Relaxed crystal structures

KVW2O9 (Cmm2), relaxed in r2SCAN:
{"group": "Cmm2", "cell": {"a": 7.273, "b": 12.296, "c": 4.016}, "sites": [["K", "2a", 0, 0, 0.52], ["V", "2b", 0, 0.5, -0.0852], ["W", "4c", 0.25, 0.25, -0.0946], ["O", "2b", 0, 0.5, 0.3106], ["O", "4c", 0.25, 0.25, 0.3401], ["O", "4e", 0, 0.2052, -0.1613], ["O", "8f", 0.321, 0.1056, -0.171]]}

KVMo2O9 (Cm), relaxed in r2SCAN:
{"group": "Cm", "cell": {"a": 7.566, "b": 11.877, "c": 4.053, "beta": 90.28}, "sites": [["K", "2a", 0, 0, 0.52], ["V", "2a", 0.601, 0, 0.9146], ["Mo", "4b", 0.3218, 0.2429, 1.097], ["O", "2a", 0.6108, 0, 0.5215], ["O", "4b", 0.3453, 0.2483, 0.5217], ["O", "4b", 0.1035, 0.1941, 1.0471], ["O", "4b", 0.4398, 0.1089, 1.0018], ["O", "4b", 0.7846, 0.1069, 1.007]]}

KVWO6 (Cc), relaxed in PBEsol:
{"group": "Ia", "cell": {"a": 7.409, "b": 9.687, "c": 7.341, "beta": 87.92}, "sites": [["K", "4a", 0.275, 0.6316, 0.08], ["V", "4a", 0.0375, 0.9971, -0.022], ["W", "4a", 0.2577, 0.2513, 0.2376], ["O", "4a", 0.2384, 0.9252, 0.962], ["O", "4a", 0.2473, 0.3248, -0.0376], ["O", "4a", 0.0652, 0.1248, 0.1393], ["O", "4a", 0.4209, 0.1237, 0.1299], ["O", "4a", 0.0669, 0.1233, 0.7832], ["O", "4a", 0.432, 0.1227, 0.7755]]}

KVW3O12 (R3), relaxed in r2SCAN:
{"group": "R3", "cell": {"a": 7.234, "c": 17.645}, "sites": [["K", "3a", 0, 0, 0.42], ["V", "3a", 0, 0, 0.0492], ["W", "9b", 0.8569, 0.1971, 0.206], ["O", "9b", 0.8844, 0.1233, 0.0958], ["O", "9b", 0.1188, 0.8718, 0.2185], ["O", "9b", 0.1285, 0.8834, 0.9683], ["O", "9b", 0.869, 0.1194, 0.843]]}

KVW3O12 (P1), no spin, relaxed in r2SCAN:
{"group": "P1", "cell": {"a": 7.1, "b": 7.229, "c": 7.267, "alpha": 59.7, "beta": 60.82, "gamma": 60.5}, "sites": [["K", "1a", 0.286, 0.446, 0.446], ["V", "1a", -0.0714, 0.118, 0.0165], ["W", "1a", 0.0019, 0.5976, -0.0314], ["W", "1a", -0.054, 0.1103, 0.504], ["W", "1a", 0.4576, 0.0488, 0.0104], ["O", "1a", 0.9077, 0.3919, 0.925], ["O", "1a", 0.8989, 1.0347, 0.2893], ["O", "1a", 0.2655, 1.0285, 0.9331], ["O", "1a", 0.278, 1.0168, 0.2992], ["O", "1a", 0.2862, 0.3888, 0.9241], ["O", "1a", 0.9159, 0.3945, 0.2862], ["O", "1a", 0.0387, 0.7748, 0.0391], ["O", "1a", 0.027, 0.1528, 0.67], ["O", "1a", 0.6641, 0.1374, 0.0371], ["O", "1a", 0.6488, 0.1455, 0.6721], ["O", "1a", 0.6625, 0.7621, 0.0438], ["O", "1a", 0.0291, 0.7768, 0.6685]]}

KVW3O12 (P1), relaxed in r2SCAN:
{"group": "P1", "cell": {"a": 7.1, "b": 7.229, "c": 7.267, "alpha": 59.71, "beta": 60.82, "gamma": 60.5}, "sites": [["K", "1a", 0.286, 0.446, 0.446], ["V", "1a", -0.0716, 0.1181, 0.0165], ["W", "1a", 0.0018, 0.5977, -0.0313], ["W", "1a", -0.0541, 0.1103, 0.504], ["W", "1a", 0.4574, 0.0488, 0.0104], ["O", "1a", 0.9075, 0.3919, 0.9251], ["O", "1a", 0.8987, 0.0348, 0.2893], ["O", "1a", 0.2653, 0.0285, 0.9331], ["O", "1a", 0.2779, 0.0169, 0.2993], ["O", "1a", 0.2861, 0.3888, 0.9241], ["O", "1a", 0.9158, 0.3945, 0.2862], ["O", "1a", 0.0385, 0.7749, 0.0391], ["O", "1a", 0.0269, 0.1529, 0.67], ["O", "1a", 0.6639, 0.1375, 0.0372], ["O", "1a", 0.6486, 0.1456, 0.6721], ["O", "1a", 0.6624, 0.7622, 0.0438], ["O", "1a", 0.029, 0.7768, 0.6686]]}

KVMoO6 (Cc), relaxed in PBEsol:
{"group": "Ia", "cell": {"a": 7.261, "b": 9.702, "c": 7.508, "beta": 86.21}, "sites": [["K", "4a", 0.27, 0.6368, 0.086], ["V", "4a", 0.0189, 0.0072, -0.0158], ["Mo", "4a", 0.2513, 0.2477, 0.2532], ["O", "4a", 0.2258, 0.9337, 0.963], ["O", "4a", 0.2368, 0.3302, -0.0349], ["O", "4a", 0.0437, 0.1275, 0.1444], ["O", "4a", 0.4029, 0.1233, 0.1292], ["O", "4a", 0.0512, 0.1287, 0.7918], ["O", "4a", 0.4235, 0.1259, 0.7775]]}

KVMoO6 (P-1), relaxed in r2SCAN:
{"group": "P-1", "cell": {"a": 5.056, "b": 7.318, "c": 7.916, "alpha": 90.04, "beta": 105.5, "gamma": 68.78}, "sites": [["K", "1a", 0, 0, 0], ["K", "1c", 0, 0.5, 0], ["V", "2i", 0.6547, 0.585, 0.3758], ["Mo", "2i", 0.6454, 0.0926, 0.3758], ["O", "2i", 0.9751, 0.5046, 0.3329], ["O", "2i", 0.9897, 0.0029, 0.3358], ["O", "2i", 0.4123, 0.6486, 0.1833], ["O", "2i", 0.4055, 0.1477, 0.1674], ["O", "2i", 0.6214, 0.8464, 0.4468], ["O", "2i", 0.6189, 0.3438, 0.4434]]}
